Relaxed structures: Fm-3m Ba2MgWO6(100) on Fm-3m BaTe(100)

4 cells of Ba2MgWO6(100) on 5 of BaTe(100), with [01-1] along [01-3]; the film is strained by −2.8% and −2.8% in the plane and +2.7% along its normal. The learned potential PET-MAD placed the film on the substrate, for up to three pairs of terminations. DFT then relaxed up to 6 Å on each side of the interface, with the rest of the substrate held and the rest of the film rigid, and the same atoms of each slab alone.

The interface (70 Ba, 20 Mg, 120 O, 30 Te and 20 W atoms), relaxed in r2SCAN+rVV10:
260
Lattice="4.9642 9.9285 0 -9.9285 4.9642 0 0 0 53.76" pbc="T T F"
Te -9.924 4.969 7.204
Te -4.959 4.969 7.204
Te 0.005 4.969 7.204
Te -4.959 9.933 7.204
Te 0.005 9.933 7.204
Ba -2.476 2.485 7.283
Ba -7.44 7.449 7.283
Ba -2.476 7.449 7.283
Ba 2.488 7.449 7.283
Ba -2.476 12.414 7.283
Te -2.478 2.489 10.705
Ba -9.922 4.97 10.685
Ba -4.958 4.97 10.685
Ba 0.006 4.97 10.685
Te -7.443 7.453 10.705
Te -2.478 7.453 10.705
Te 2.486 7.453 10.705
Ba -4.958 9.934 10.685
Ba 0.007 9.934 10.685
Te -2.478 12.417 10.705
Te 0 0 14.207
Ba -2.482 2.482 14.207
Te -4.964 4.964 14.207
Te 0 4.964 14.207
Ba -7.446 7.446 14.207
Ba -2.482 7.446 14.207
Ba 2.482 7.446 14.207
Te -4.964 9.928 14.207
Te 0 9.928 14.207
Ba -2.482 12.411 14.207
Ba 0 0 17.717
Te -2.482 2.482 17.717
Ba -4.964 4.964 17.717
Ba 0 4.964 17.717
Te -7.446 7.446 17.717
Te -2.482 7.446 17.717
Te 2.482 7.446 17.717
Ba -4.964 9.928 17.717
Ba 0 9.928 17.717
Te -2.482 12.411 17.717
Te -0.002 0.013 21.18
Ba -2.47 2.499 21.197
Ba -2.495 7.393 21.24
Ba 2.449 7.423 21.203
Ba -7.46 7.495 21.24
Te -0.021 9.909 21.17
Ba -2.494 12.408 21.187
Te -4.987 4.969 21.265
Te -0.013 4.962 21.302
Te -4.967 9.919 21.274
Te -2.433 2.384 24.64
Ba -9.852 5.056 24.611
Ba -0.109 9.825 24.59
Te -2.496 12.404 24.602
Te 2.382 7.525 24.654
Ba -4.872 4.795 24.785
Te -2.592 7.302 24.797
Te -7.396 7.587 24.793
Ba -5.105 10.094 24.802
Ba -0.04 4.951 25.259
O -0.595 0.335 27.314
O 0.464 9.55 27.303
Mg -1.383 2.4 27.417
Mg 1.258 7.494 27.422
O -1.894 4.503 27.493
O 1.777 5.384 27.488
O -4.319 5.625 27.511
O -5.726 9.227 27.533
O 0.604 3.047 27.6
O -0.72 6.837 27.614
O -4.54 11.81 27.647
O -5.52 3.039 27.683
W -2.546 6.283 27.682
W -7.498 8.568 27.679
O -8.209 4.214 27.903
Mg -6.309 4.91 27.9
Mg -3.747 9.938 27.914
O -1.85 10.634 27.918
O -3.21 1.799 28.003
O -6.913 6.805 27.956
O -3.137 8.043 27.96
O 3.08 8.086 28.017
W -0.059 11.21 27.972
W -5.036 13.563 27.966
Ba -0.061 4.942 29.627
O -2.525 6.126 29.597
O -7.531 8.721 29.596
Ba -3.692 3.757 29.769
Ba -8.753 6.236 29.791
Ba -5.026 7.423 29.766
Ba -1.303 8.613 29.801
Ba -6.363 11.091 29.772
O -0.06 11.089 29.804
O -5.02 13.674 29.8
Ba 2.422 9.908 29.873
Ba -2.543 12.391 29.896
O -1.257 2.453 29.969
O -6.209 4.899 29.965
O 1.129 7.434 29.971
O -3.85 9.955 29.968
O -0.716 0.648 31.917
O -3.111 1.884 31.901
W -1.292 2.474 31.893
O -5.667 3.128 31.918
O 0.521 3.054 31.917
O -1.891 4.28 31.889
O -8.068 4.352 31.904
W -6.254 4.944 31.908
O -4.449 5.551 31.913
O 1.765 5.604 31.888
Mg -2.538 6.183 31.943
O -6.865 6.75 31.871
O -0.647 6.83 31.918
W 1.165 7.411 31.894
O 2.985 8.001 31.9
O -3.191 8.1 31.869
Mg -7.518 8.666 31.942
O 0.589 9.236 31.922
O -5.606 9.298 31.914
W -3.802 9.906 31.909
O -1.987 10.497 31.903
O -4.389 11.72 31.923
Mg -0.055 11.144 31.972
Mg -5.035 13.633 31.971
O -1.304 2.46 33.85
O -6.268 4.942 33.85
O 1.178 7.424 33.85
O -3.786 9.906 33.85
Ba -3.787 3.701 33.977
Ba -0.065 4.942 33.977
Ba -8.752 6.183 33.977
Ba -5.029 7.424 33.977
Ba -1.305 8.665 33.977
Ba 2.417 9.906 33.977
Ba -6.27 11.148 33.977
Ba -2.547 12.388 33.977
O -2.545 6.184 34.105
O -7.509 8.666 34.105
O -0.062 11.148 34.105
O -5.027 13.63 34.105
O -0.633 0.557 36.05
Mg -1.304 2.461 36.049
O -5.597 3.039 36.05
O -1.976 4.364 36.049
Mg -6.268 4.943 36.049
O 1.849 5.521 36.05
W -2.545 6.184 36.05
O -6.94 6.846 36.049
Mg 1.178 7.425 36.049
O -3.115 8.003 36.05
W -7.509 8.666 36.05
O 0.506 9.328 36.049
Mg -3.786 9.907 36.049
W -0.063 11.148 36.05
O -4.458 11.81 36.049
W -5.027 13.63 36.05
O -3.207 1.787 36.052
O 0.6 3.133 36.05
O -8.171 4.269 36.052
O -4.364 5.615 36.05
O -0.724 6.751 36.052
O 3.082 8.097 36.05
O -5.689 9.234 36.052
O -1.882 10.579 36.05
O -2.545 6.183 37.996
O -7.509 8.665 37.996
O -0.063 11.147 37.996
O -5.027 13.629 37.996
Ba -3.788 3.701 38.123
Ba -0.064 4.942 38.123
Ba -8.752 6.183 38.123
Ba -5.029 7.424 38.123
Ba -1.306 8.665 38.123
Ba 2.418 9.907 38.123
Ba -6.27 11.147 38.123
Ba -2.546 12.389 38.123
O -1.304 2.461 38.251
O -6.268 4.943 38.251
O 1.179 7.425 38.251
O -3.786 9.907 38.251
O -0.735 0.64 40.195
O -3.123 1.891 40.197
W -1.304 2.461 40.196
O 0.517 3.028 40.198
O -5.699 3.123 40.195
O -1.874 4.28 40.196
O -8.087 4.374 40.197
W -6.268 4.943 40.196
O -4.448 5.51 40.198
O 1.748 5.605 40.195
Mg -2.545 6.184 40.195
O -6.838 6.762 40.196
O -0.641 6.856 40.197
W 1.178 7.425 40.196
O 2.999 7.992 40.198
O -3.217 8.087 40.195
Mg -7.509 8.666 40.195
O 0.608 9.244 40.196
O -5.605 9.338 40.197
W -3.786 9.907 40.196
O -1.965 10.475 40.198
Mg -0.063 11.148 40.195
O -4.356 11.726 40.196
Mg -5.027 13.63 40.195
O -1.304 2.459 42.124
O -6.268 4.941 42.124
O 1.178 7.423 42.124
O -3.786 9.905 42.124
Ba -3.787 3.703 42.263
Ba -0.064 4.944 42.264
Ba -8.751 6.185 42.263
Ba -5.028 7.426 42.264
Ba -1.304 8.667 42.263
Ba 2.418 9.908 42.264
Ba -6.269 11.149 42.263
Ba -2.546 12.39 42.264
O -2.545 6.185 42.405
O -7.509 8.667 42.405
O -0.063 11.149 42.405
O -5.027 13.631 42.405
W -2.545 6.185 44.342
W -7.509 8.667 44.342
W -0.063 11.149 44.342
W -5.027 13.631 44.342
O -0.649 0.547 44.36
O -3.217 1.801 44.361
O -5.613 3.029 44.36
O 0.609 3.116 44.358
O -8.182 4.284 44.361
O -1.963 4.373 44.358
O 1.833 5.511 44.36
O -4.356 5.598 44.358
O -0.735 6.766 44.361
O -6.927 6.855 44.358
O -3.131 7.993 44.36
O 3.091 8.081 44.358
O -5.699 9.248 44.361
O 0.519 9.338 44.358
O -1.874 10.563 44.358
O -4.445 11.82 44.358
Mg -1.305 2.462 44.487
Mg -6.269 4.944 44.487
Mg 1.177 7.426 44.487
Mg -3.787 9.908 44.487
O -2.546 6.182 46.297
O -7.511 8.664 46.297
O -0.064 11.146 46.297
O -5.028 13.628 46.297
Ba -3.79 3.706 46.377
Ba -0.063 4.944 46.377
Ba -8.754 6.188 46.377
Ba -5.028 7.426 46.377
Ba -1.308 8.67 46.377
Ba 2.419 9.908 46.377
Ba -6.272 11.152 46.377
Ba -2.546 12.39 46.377
O -1.302 2.457 46.568
O -6.266 4.939 46.568
O 1.181 7.421 46.568
O -3.784 9.903 46.568

The strained slab of Fm-3m Ba2MgWO6(100) alone (40 Ba, 20 Mg, 120 O and 20 W atoms), relaxed in r2SCAN+rVV10:
200
Lattice="4.9642 9.9285 0 -9.9285 4.9642 0 0 0 32" pbc="T T F"
O -0.661 0.505 6.596
O -3.265 1.807 6.594
Mg -1.312 2.458 6.59
O -5.626 2.987 6.596
O 0.641 3.109 6.596
O -8.229 4.289 6.594
O -1.963 4.41 6.595
Mg -6.277 4.94 6.59
O 1.821 5.47 6.595
O -4.324 5.591 6.596
O -0.782 6.771 6.595
O -6.928 6.892 6.595
Mg 1.17 7.422 6.59
O -3.143 7.951 6.595
O 3.123 8.073 6.595
O -5.747 9.253 6.595
O 0.519 9.375 6.596
Mg -3.794 9.904 6.59
O -1.841 10.555 6.595
O -4.446 11.857 6.596
W -2.553 6.181 6.78
W -7.517 8.663 6.78
W -0.071 11.145 6.78
W -5.035 13.627 6.78
Ba -3.795 3.699 8.627
Ba -0.071 4.94 8.626
Ba -8.759 6.181 8.626
O -2.553 6.181 8.616
Ba -5.035 7.422 8.626
O -7.517 8.663 8.616
Ba -1.312 8.663 8.626
Ba 2.411 9.904 8.626
Ba -6.276 11.145 8.626
O -0.071 11.146 8.616
Ba -2.553 12.386 8.626
O -5.035 13.627 8.616
O -1.313 2.458 8.793
O -6.278 4.94 8.793
O 1.17 7.422 8.793
O -3.795 9.904 8.793
O -0.713 0.649 10.743
O -3.122 1.858 10.744
W -1.313 2.458 10.738
O -5.677 3.131 10.743
O 0.496 3.058 10.743
O -8.086 4.34 10.744
O -1.913 4.267 10.744
W -6.277 4.94 10.738
O -4.468 5.54 10.743
O 1.77 5.613 10.743
O -6.877 6.749 10.744
O -0.639 6.822 10.744
W 1.17 7.422 10.738
O 2.979 8.022 10.743
O -3.195 8.095 10.743
O 0.569 9.231 10.744
O -5.604 9.304 10.744
W -3.795 9.904 10.738
O -1.985 10.504 10.743
O -4.395 11.713 10.744
Mg -2.554 6.181 10.806
Mg -7.518 8.663 10.807
Mg -0.071 11.146 10.806
Mg -5.036 13.628 10.806
O -1.312 2.458 12.687
O -6.276 4.94 12.687
O 1.17 7.422 12.687
O -3.794 9.904 12.687
Ba -3.795 3.699 12.813
Ba -0.073 4.94 12.813
Ba -8.76 6.181 12.813
Ba -5.037 7.422 12.813
Ba -1.313 8.664 12.813
Ba 2.409 9.904 12.813
Ba -6.277 11.146 12.813
Ba -2.555 12.386 12.813
O -2.553 6.182 12.941
O -7.517 8.664 12.941
O -0.07 11.146 12.941
O -5.035 13.628 12.941
O -0.641 0.555 14.886
O -3.215 1.785 14.888
Mg -1.312 2.459 14.886
O -5.605 3.037 14.886
O 0.592 3.131 14.887
O -8.179 4.267 14.888
O -1.984 4.362 14.885
Mg -6.276 4.941 14.886
O 1.842 5.519 14.886
O -4.372 5.613 14.887
W -2.553 6.182 14.886
O -0.732 6.749 14.888
O -6.948 6.844 14.885
Mg 1.17 7.423 14.886
O -3.123 8.001 14.886
O 3.074 8.095 14.887
W -7.517 8.664 14.886
O -5.697 9.232 14.888
O 0.498 9.326 14.885
Mg -3.794 9.905 14.886
O -1.89 10.577 14.887
W -0.071 11.146 14.886
O -4.466 11.808 14.885
W -5.035 13.628 14.886
O -2.553 6.181 16.833
O -7.517 8.663 16.833
O -0.071 11.145 16.833
O -5.035 13.627 16.833
Ba -3.796 3.699 16.959
Ba -0.072 4.941 16.959
Ba -8.76 6.181 16.959
Ba -5.037 7.423 16.959
Ba -1.314 8.663 16.959
Ba 2.41 9.905 16.959
Ba -6.278 11.145 16.959
Ba -2.554 12.387 16.959
O -1.312 2.459 17.087
O -6.276 4.941 17.087
O 1.171 7.423 17.087
O -3.794 9.905 17.087
O -0.743 0.638 19.032
O -3.131 1.89 19.033
W -1.312 2.459 19.032
O 0.509 3.026 19.034
O -5.707 3.121 19.032
O -1.882 4.278 19.032
O -8.095 4.372 19.033
W -6.276 4.941 19.032
O -4.456 5.508 19.034
O 1.74 5.603 19.032
Mg -2.553 6.182 19.032
O -6.846 6.76 19.032
O -0.649 6.854 19.033
W 1.17 7.423 19.032
O 2.991 7.991 19.034
O -3.225 8.085 19.032
Mg -7.517 8.664 19.032
O 0.601 9.242 19.032
O -5.613 9.336 19.033
W -3.794 9.905 19.032
O -1.973 10.473 19.034
Mg -0.071 11.146 19.032
O -4.364 11.724 19.032
Mg -5.035 13.628 19.032
O -1.312 2.457 20.96
O -6.276 4.939 20.96
O 1.17 7.421 20.96
O -3.794 9.903 20.96
Ba -3.795 3.701 21.1
Ba -0.072 4.942 21.1
Ba -8.759 6.183 21.1
Ba -5.036 7.424 21.1
Ba -1.312 8.665 21.1
Ba 2.41 9.906 21.1
Ba -6.277 11.148 21.1
Ba -2.554 12.388 21.1
O -2.553 6.183 21.241
O -7.517 8.665 21.241
O -0.071 11.147 21.241
O -5.035 13.629 21.241
O -0.657 0.545 23.196
O -3.225 1.8 23.198
O -5.621 3.027 23.196
O 0.601 3.114 23.194
O -8.19 4.282 23.198
O -1.971 4.371 23.194
O 1.825 5.509 23.196
O -4.364 5.596 23.194
W -2.553 6.183 23.178
O -0.743 6.764 23.198
O -6.935 6.854 23.194
O -3.139 7.991 23.196
O 3.083 8.079 23.194
W -7.517 8.665 23.178
O -5.707 9.246 23.198
O 0.511 9.336 23.194
O -1.882 10.561 23.194
W -0.071 11.147 23.178
O -4.453 11.818 23.194
W -5.035 13.629 23.178
Mg -1.313 2.46 23.323
Mg -6.277 4.942 23.323
Mg 1.169 7.424 23.323
Mg -3.795 9.906 23.323
O -2.554 6.18 25.133
O -7.519 8.662 25.133
O -0.072 11.144 25.133
O -5.036 13.626 25.133
Ba -3.798 3.704 25.213
Ba -0.071 4.942 25.213
Ba -8.762 6.186 25.213
Ba -5.036 7.424 25.213
Ba -1.316 8.668 25.213
Ba 2.411 9.906 25.213
Ba -6.28 11.15 25.213
Ba -2.554 12.389 25.213
O -1.31 2.455 25.404
O -6.274 4.937 25.404
O 1.173 7.419 25.404
O -3.792 9.901 25.404

The interface (70 Ba, 20 Mg, 120 O, 30 Te and 20 W atoms), relaxed in r2SCAN+rVV10:
260
Lattice="4.9642 9.9285 0 -9.9285 4.9642 0 0 0 53.76" pbc="T T F"
Ba -2.476 2.485 7.144
Te -9.924 4.969 7.064
Te -4.959 4.969 7.064
Te 0.005 4.969 7.064
Ba -7.44 7.449 7.144
Ba -2.476 7.449 7.144
Ba 2.488 7.449 7.144
Te -4.959 9.933 7.064
Te 0.005 9.933 7.064
Ba -2.476 12.414 7.144
Ba -9.922 4.97 10.545
Ba -4.958 4.97 10.545
Ba 0.006 4.97 10.545
Ba -4.958 9.934 10.545
Ba 0.007 9.934 10.545
Te -2.478 2.489 10.566
Te -7.443 7.453 10.566
Te -2.478 7.453 10.566
Te 2.486 7.453 10.566
Te -2.478 12.417 10.566
Te 0 0 14.067
Ba -2.482 2.482 14.067
Te -4.964 4.964 14.067
Te 0 4.964 14.067
Ba -7.446 7.446 14.067
Ba -2.482 7.446 14.067
Ba 2.482 7.446 14.067
Te -4.964 9.928 14.067
Te 0 9.928 14.067
Ba -2.482 12.411 14.067
Ba 0 0 17.577
Te -2.482 2.482 17.577
Ba -4.964 4.964 17.577
Ba 0 4.964 17.577
Te -7.446 7.446 17.577
Te -2.482 7.446 17.577
Te 2.482 7.446 17.577
Ba -4.964 9.928 17.577
Ba 0 9.928 17.577
Te -2.482 12.411 17.577
Te -4.96 4.958 21.02
Ba 2.476 7.449 21.032
Te -0.019 9.966 21.039
Ba -2.426 2.478 21.124
Te 0.012 4.957 21.103
Ba -7.512 7.425 21.115
Ba -2.438 7.421 21.084
Te -4.969 9.895 21.053
Te 4.929 9.927 21.142
Ba -2.552 12.45 21.081
Ba -4.944 4.989 24.324
Ba -0.07 9.929 24.381
Ba -4.966 9.962 24.413
Te 2.443 7.45 24.452
Te -2.449 7.487 24.629
Te -2.555 12.425 24.601
Te -2.583 2.508 24.729
Te -7.366 7.337 24.663
Ba 0.233 4.884 24.845
Ba 4.682 9.882 25.055
O 0.865 4.867 27.244
O 4.039 9.74 27.596
Ba 0.087 2.358 28.029
O -3.851 7.125 28.028
Ba 2.425 7.059 27.95
Ba -6.104 8.275 28.042
O -1.087 12.063 28.031
Ba -1.382 6.031 28.057
O 0.02 8.477 28.142
Ba -2.432 9.647 28.05
O -4.925 10.804 28.097
Ba 1.279 10.993 28.055
Ba -3.519 13.275 28.053
O -2.452 3.517 28.246
Ba -4.927 4.645 28.195
O -7.391 5.871 28.222
Mg 3.806 9.65 29.773
O 1.884 9.007 29.994
O -6.775 10.28 30.012
O -5.524 12.69 29.982
O -1.821 1.632 30.052
O -0.605 4.054 30.136
O -9.227 5.319 30.129
W -7.436 5.916 30.135
O 0.64 6.596 30.053
Mg -3.709 7.169 30.07
O -8.023 7.755 30.053
O -1.761 7.834 30.093
W 0.065 8.423 30.078
O -4.349 9.082 30.128
W -4.954 10.877 30.051
O -3.135 11.461 30.08
Mg -1.181 12.107 30.077
O -4.223 2.847 30.187
W -2.414 3.451 30.153
O -6.812 4.108 30.164
O -3.039 5.255 30.197
O -5.628 6.515 30.193
O -0.535 10.209 30.176
Mg 1.268 4.7 30.267
O 0.089 8.388 32.032
O -4.977 10.908 32.002
O -2.399 3.424 32.098
O -7.446 5.943 32.085
Ba 0.025 2.164 32.215
Ba -4.93 4.679 32.219
Ba -1.209 5.951 32.209
Ba 2.542 7.208 32.18
Ba -6.155 8.402 32.205
Ba -2.443 9.653 32.183
Ba 1.302 10.879 32.197
Ba -3.706 13.362 32.187
O 1.291 4.693 32.33
O -3.679 7.178 32.346
O -1.21 12.124 32.343
O 3.76 9.64 32.361
O -1.771 1.54 34.28
O -4.345 2.77 34.282
Mg -2.442 3.443 34.279
O -6.735 4.022 34.28
O -0.538 4.115 34.28
W 1.281 4.684 34.28
O -9.309 5.252 34.282
O -3.114 5.346 34.279
Mg -7.407 5.926 34.279
O 0.711 6.504 34.28
O -5.503 6.597 34.28
W -3.683 7.167 34.28
O -1.863 7.734 34.282
O -8.078 7.828 34.279
Mg 0.04 8.408 34.279
O -4.253 8.986 34.28
O 1.944 9.079 34.28
W 3.763 9.649 34.28
O -6.827 10.216 34.282
O -0.632 10.31 34.279
Mg -4.925 10.89 34.279
O -3.021 11.562 34.28
W -1.201 12.131 34.28
O -5.596 12.793 34.279
O 1.281 4.683 36.226
O -3.683 7.165 36.226
O 3.763 9.648 36.226
O -1.201 12.13 36.226
Ba 0.038 2.202 36.352
Ba -4.926 4.684 36.352
Ba -1.203 5.925 36.353
Ba 2.52 7.166 36.352
Ba -6.167 8.407 36.353
Ba -2.444 9.648 36.352
Ba 1.279 10.889 36.353
Ba -3.685 13.371 36.353
O -2.442 3.444 36.481
O -7.406 5.926 36.481
O 0.04 8.408 36.481
O -4.924 10.89 36.481
O -1.873 1.623 38.425
O -4.262 2.874 38.426
W -2.442 3.443 38.426
O -0.622 4.011 38.428
O -6.837 4.105 38.425
Mg 1.281 4.684 38.425
O -3.012 5.263 38.426
O -9.226 5.356 38.426
W -7.407 5.926 38.426
O -5.586 6.493 38.428
O 0.609 6.587 38.425
Mg -3.683 7.167 38.425
O -7.976 7.745 38.426
O -1.779 7.838 38.426
W 0.04 8.408 38.426
O 1.86 8.975 38.428
O -4.355 9.069 38.425
Mg 3.763 9.649 38.425
O -0.53 10.227 38.426
O -6.744 10.321 38.426
W -4.925 10.89 38.426
O -3.104 11.457 38.428
Mg -1.201 12.131 38.425
O -5.494 12.709 38.426
O -2.442 3.442 40.372
O -7.406 5.925 40.372
O 0.04 8.407 40.372
O -4.924 10.889 40.372
Ba 0.039 2.202 40.499
Ba -4.926 4.684 40.499
Ba -1.203 5.925 40.499
Ba 2.521 7.166 40.499
Ba -6.167 8.407 40.499
Ba -2.444 9.648 40.499
Ba 1.279 10.889 40.499
Ba -3.685 13.371 40.499
O 1.281 4.685 40.627
O -3.683 7.167 40.627
O 3.764 9.649 40.627
O -1.201 12.131 40.627
Mg -2.443 3.442 42.511
Mg -7.407 5.925 42.511
Mg 0.039 8.407 42.511
Mg -4.925 10.889 42.511
O -1.795 1.529 42.567
O -4.355 2.793 42.567
O -6.76 4.012 42.567
O -0.53 4.09 42.565
W 1.281 4.684 42.576
O -9.319 5.275 42.567
O -3.092 5.354 42.565
O 0.687 6.494 42.567
O -5.494 6.572 42.565
W -3.683 7.166 42.576
O -8.057 7.837 42.565
O -1.873 7.757 42.567
O -4.277 8.976 42.567
O 1.952 9.054 42.565
W 3.763 9.648 42.576
O -6.837 10.239 42.567
O -0.61 10.319 42.565
O -3.012 11.536 42.565
W -1.201 12.13 42.576
O -5.574 12.801 42.565
O 1.28 4.682 44.518
O -3.684 7.164 44.518
O 3.762 9.646 44.518
O -1.202 12.128 44.518
Ba 0.037 2.204 44.686
O -2.445 3.445 44.691
Ba -4.927 4.686 44.686
O -7.409 5.927 44.691
Ba -1.203 5.926 44.683
Ba 2.519 7.168 44.686
Ba -6.168 8.408 44.683
O 0.037 8.409 44.691
Ba -2.445 9.65 44.686
O -4.927 10.891 44.691
Ba 1.279 10.89 44.683
Ba -3.685 13.373 44.683
W -2.445 3.444 46.531
W -7.409 5.926 46.531
W 0.037 8.409 46.531
W -4.927 10.891 46.531
O -1.858 1.673 46.709
O -4.217 2.855 46.708
O -0.672 4.03 46.711
O -6.822 4.155 46.709
Mg 1.28 4.686 46.71
O -3.031 5.215 46.716
O -9.181 5.337 46.708
O -5.636 6.512 46.711
O 0.625 6.637 46.709
Mg -3.685 7.168 46.71
O -7.995 7.697 46.716
O -1.735 7.819 46.708
O 1.81 8.994 46.711
O -4.34 9.119 46.709
Mg 3.762 9.65 46.71
O -0.549 10.18 46.716
O -6.699 10.302 46.708
O -3.154 11.476 46.711
Mg -1.203 12.132 46.71
O -5.513 12.662 46.716

The strained slab of Fm-3m Ba2MgWO6(100) alone (40 Ba, 20 Mg, 120 O and 20 W atoms), relaxed in r2SCAN+rVV10:
200
Lattice="4.9642 9.9285 0 -9.9285 4.9642 0 0 0 32" pbc="T T F"
O 1.272 4.684 6.598
O -3.691 7.168 6.597
O 3.756 9.647 6.598
O -1.208 12.132 6.597
Ba 0.041 2.209 6.782
Ba -4.926 4.685 6.782
Ba -1.2 5.926 6.782
Ba 2.521 7.169 6.782
Ba -6.161 8.406 6.782
Ba -2.441 9.654 6.782
Ba 1.285 10.889 6.783
Ba -3.685 13.374 6.782
O -2.443 3.445 6.86
O -7.408 5.927 6.86
O 0.039 8.408 6.86
O -4.925 10.891 6.86
Mg 1.279 4.686 8.675
Mg -3.685 7.168 8.674
Mg 3.761 9.65 8.675
Mg -1.203 12.132 8.674
O -1.848 1.638 8.803
O -4.251 2.848 8.803
W -2.444 3.445 8.814
O -0.637 4.04 8.805
O -6.812 4.12 8.803
O -9.215 5.33 8.803
O -3.04 5.252 8.803
W -7.408 5.927 8.815
O -5.601 6.523 8.804
O 0.634 6.602 8.804
O -8.005 7.733 8.804
O -1.769 7.812 8.802
W 0.038 8.409 8.814
O 1.845 9.005 8.804
O -4.33 9.084 8.803
O -0.559 10.216 8.803
O -6.733 10.294 8.802
W -4.926 10.891 8.814
O -3.119 11.487 8.804
O -5.523 12.698 8.804
O -2.445 3.445 10.755
O -7.409 5.926 10.755
O 0.037 8.409 10.755
O -4.927 10.891 10.755
Ba 0.038 2.204 10.902
Ba -4.926 4.686 10.902
Ba -1.203 5.927 10.902
Ba 2.52 7.168 10.902
Ba -6.167 8.409 10.902
Ba -2.444 9.65 10.902
Ba 1.279 10.891 10.902
Ba -3.686 13.373 10.902
O 1.279 4.686 11.038
O -3.685 7.168 11.039
O 3.761 9.651 11.038
O -1.203 12.133 11.039
O -1.774 1.541 12.971
O -4.347 2.772 12.973
Mg -2.445 3.445 12.971
O -6.738 4.023 12.971
O -0.541 4.117 12.972
W 1.278 4.686 12.971
O -9.312 5.254 12.973
O -3.117 5.348 12.97
Mg -7.409 5.927 12.971
O 0.709 6.505 12.971
O -5.505 6.599 12.972
W -3.686 7.168 12.971
O -1.865 7.736 12.973
O -8.081 7.83 12.97
Mg 0.037 8.409 12.971
O -4.256 8.988 12.971
O 1.941 9.081 12.972
W 3.76 9.65 12.971
O -6.83 10.218 12.973
O -0.634 10.312 12.97
Mg -4.927 10.892 12.971
O -3.023 11.563 12.972
W -1.204 12.133 12.971
O -5.599 12.794 12.97
O 1.278 4.685 14.918
O -3.686 7.167 14.918
O 3.761 9.649 14.918
O -1.204 12.132 14.918
Ba 0.035 2.203 15.044
Ba -4.929 4.686 15.044
Ba -1.205 5.927 15.044
Ba 2.518 7.168 15.044
Ba -6.169 8.409 15.044
Ba -2.447 9.65 15.044
Ba 1.277 10.891 15.044
Ba -3.687 13.373 15.044
O -2.444 3.445 15.172
O -7.409 5.928 15.172
O 0.038 8.41 15.172
O -4.926 10.892 15.172
O -1.875 1.625 17.116
O -4.264 2.876 17.118
W -2.445 3.445 17.117
O -0.624 4.013 17.119
O -6.84 4.107 17.116
Mg 1.278 4.686 17.117
O -3.015 5.264 17.117
O -9.228 5.358 17.118
W -7.409 5.927 17.117
O -5.588 6.495 17.119
O 0.607 6.589 17.116
Mg -3.686 7.168 17.117
O -7.979 7.747 17.117
O -1.782 7.84 17.118
W 0.037 8.409 17.117
O 1.858 8.977 17.119
O -4.358 9.071 17.116
Mg 3.76 9.65 17.117
O -0.532 10.229 17.117
O -6.746 10.322 17.118
W -4.927 10.892 17.117
O -3.106 11.459 17.119
Mg -1.204 12.133 17.117
O -5.497 12.711 17.117
O -2.445 3.444 19.064
O -7.409 5.926 19.064
O 0.037 8.408 19.064
O -4.927 10.89 19.064
Ba 0.036 2.204 19.19
Ba -4.928 4.686 19.19
Ba -1.206 5.927 19.19
Ba 2.518 7.168 19.19
Ba -6.17 8.409 19.19
Ba -2.446 9.65 19.19
Ba 1.276 10.891 19.19
Ba -3.688 13.373 19.19
O 1.279 4.686 19.318
O -3.685 7.169 19.318
O 3.761 9.651 19.318
O -1.203 12.133 19.318
Mg -2.445 3.444 21.202
Mg -7.41 5.926 21.202
Mg 0.037 8.409 21.202
Mg -4.927 10.891 21.202
O -1.798 1.531 21.259
O -4.358 2.795 21.258
O -6.762 4.013 21.259
O -0.533 4.092 21.256
W 1.279 4.686 21.267
O -9.322 5.277 21.258
O -3.095 5.356 21.256
O 0.684 6.495 21.259
O -5.497 6.574 21.256
W -3.686 7.168 21.267
O -8.059 7.838 21.256
O -1.875 7.759 21.258
O -4.28 8.977 21.259
O 1.95 9.056 21.256
W 3.761 9.65 21.267
O -6.84 10.241 21.258
O -0.613 10.32 21.256
O -3.015 11.538 21.256
W -1.203 12.132 21.267
O -5.577 12.802 21.256
O 1.278 4.683 23.209
O -3.687 7.166 23.209
O 3.76 9.648 23.209
O -1.204 12.13 23.209
Ba 0.034 2.206 23.377
O -2.447 3.447 23.382
Ba -4.93 4.688 23.377
O -7.412 5.929 23.382
Ba -1.206 5.928 23.375
Ba 2.516 7.17 23.377
Ba -6.17 8.41 23.375
O 0.035 8.411 23.382
Ba -2.448 9.652 23.377
O -4.929 10.893 23.382
Ba 1.276 10.892 23.375
Ba -3.688 13.374 23.375
W -2.447 3.446 25.223
W -7.411 5.928 25.223
W 0.035 8.41 25.223
W -4.929 10.893 25.223
O -1.86 1.674 25.401
O -4.22 2.857 25.4
O -0.675 4.032 25.402
O -6.824 4.156 25.401
Mg 1.277 4.688 25.402
O -3.033 5.217 25.407
O -9.184 5.339 25.4
O -5.639 6.514 25.402
O 0.622 6.638 25.401
Mg -3.687 7.17 25.402
O -7.998 7.699 25.407
O -1.738 7.821 25.4
O 1.808 8.996 25.402
O -4.342 9.121 25.401
Mg 3.759 9.652 25.402
O -0.551 10.181 25.407
O -6.702 10.303 25.4
O -3.157 11.478 25.402
Mg -1.205 12.134 25.402
O -5.516 12.664 25.407
